Relaxed structures: SiH on Bi2Te2S

In the stack, the two sheets are strained by up to about 3% to share a cell.

The stack (Bi14H18S7Si18Te14), relaxed in r2SCAN+rVV10:
71
Lattice="11.3986 0 0 -5.6993 9.8714 0 0 0 27.6287" pbc="T T F"
Te 0 0 7.034
Te 7.327 1.41 7.034
Te 3.257 2.82 7.034
Te -0.814 4.23 7.034
Te 6.513 5.64 7.034
Te 2.442 7.052 7.034
Te -1.629 8.46 7.034
Bi 4.886 0.941 8.787
Bi 0.814 2.351 8.787
Bi 8.14 3.76 8.788
Bi 4.071 5.17 8.788
Bi -0.001 6.58 8.786
Bi -4.071 7.99 8.787
Bi 3.257 9.4 8.787
S 2.443 0.465 10.527
S 9.773 1.883 10.527
S 5.699 3.29 10.519
S 1.628 4.699 10.525
S -2.443 6.112 10.525
S 4.881 7.522 10.524
S 0.816 8.931 10.527
Bi 7.327 1.409 12.264
Bi 3.259 2.82 12.263
Bi -0.816 4.233 12.263
Bi 6.513 5.641 12.264
Bi 2.442 7.049 12.266
Bi -1.627 8.461 12.267
Bi 5.699 9.869 12.259
Te 4.886 0.937 14.024
Te 0.821 2.349 14.006
Te 8.142 3.767 14.022
Te 4.072 5.169 14.026
Te 0.003 6.582 14.027
Te -4.076 7.983 14.017
Te 3.249 9.406 14.014
H 0.304 2.363 16.919
H 4.106 2.368 16.903
H 7.908 2.357 16.905
H -1.593 5.653 16.902
H 2.207 5.654 16.901
H 6.012 5.655 16.9
H 0.311 8.944 16.9
H 4.117 8.941 16.912
H -3.486 8.951 16.91
Si 0.308 2.364 18.41
Si 4.108 2.366 18.396
Si 7.909 2.362 18.398
Si -1.591 5.654 18.395
Si 2.209 5.655 18.395
Si 6.01 5.655 18.394
Si -3.488 8.948 18.402
Si 0.311 8.945 18.393
Si 4.113 8.944 18.404
Si 4.112 0.172 19.148
Si 7.91 0.169 19.149
Si 2.21 3.462 19.15
Si 6.01 3.462 19.147
Si -3.489 6.753 19.148
Si 0.31 6.752 19.146
Si 4.11 6.75 19.148
Si 0.311 0.171 19.154
Si -1.591 3.462 19.151
H 0.311 0.169 20.645
H 4.112 0.171 20.641
H 7.908 0.169 20.641
H -1.593 3.462 20.643
H 2.211 3.462 20.642
H 6.009 3.461 20.64
H 4.109 6.748 20.641
H -3.49 6.751 20.64
H 0.309 6.751 20.639
